Relaxed crystal structures

K3InP2 (Ibam), relaxed in r2SCAN:
{"group": "Ibam", "cell": {"a": 7.673, "b": 14.51, "c": 6.805}, "sites": [["K", "4a", 0, 0, 0.25], ["K", "8j", 0.1998, 0.316, 0], ["In", "4b", 0.5, 0, 0.25], ["P", "8j", 0.1895, 0.5968, 0]]}

K2NaInP2 (Ibam), relaxed in r2SCAN:
{"group": "Ibam", "cell": {"a": 6.635, "b": 14.922, "c": 6.634}, "sites": [["Na", "4a", 0, 0, 0.25], ["K", "8j", 0.2616, 0.3236, 0], ["In", "4b", 0.5, 0, 0.25], ["P", "8j", 0.2157, 0.5986, 0]]}

Rb2NaAlP2 (Ibam), relaxed in r2SCAN:
{"group": "Ibam", "cell": {"a": 6.689, "b": 15.242, "c": 6.353}, "sites": [["Na", "4a", 0, 0, 0.25], ["Rb", "8j", 0.2668, 0.3245, 0], ["Al", "4b", 0.5, 0, 0.25], ["P", "8j", 0.1971, 0.5859, 0]]}

Cs2NaAlP2 (Ibam), relaxed in r2SCAN:
{"group": "Ibam", "cell": {"a": 6.751, "b": 16.281, "c": 6.393}, "sites": [["Na", "4a", 0, 0, 0.25], ["Cs", "8j", 0.2699, 0.3259, 0], ["Al", "4b", 0.5, 0, 0.25], ["P", "8j", 0.1961, 0.5794, 0]]}

Cs2KAlP2 (Ibam), relaxed in r2SCAN:
{"group": "Ibam", "cell": {"a": 7.524, "b": 15.805, "c": 6.552}, "sites": [["K", "4a", 0, 0, 0.25], ["Cs", "8j", 0.2387, 0.3237, 0], ["Al", "4b", 0.5, 0, 0.25], ["P", "8j", 0.1745, 0.5805, 0]]}

Cs2KInP2 (Ibam), relaxed in r2SCAN:
{"group": "Ibam", "cell": {"a": 7.535, "b": 15.935, "c": 6.951}, "sites": [["K", "4a", 0, 0, 0.25], ["Cs", "8j", 0.2428, 0.3229, 0], ["In", "4b", 0.5, 0, 0.25], ["P", "8j", 0.1891, 0.5888, 0]]}

Cs2KGaP2 (Ibam), relaxed in r2SCAN:
{"group": "Ibam", "cell": {"a": 7.542, "b": 15.661, "c": 6.655}, "sites": [["K", "4a", 0, 0, 0.25], ["Cs", "8j", 0.2346, 0.3259, 0], ["Ga", "4b", 0.5, 0, 0.25], ["P", "8j", 0.1753, 0.5802, 0]]}
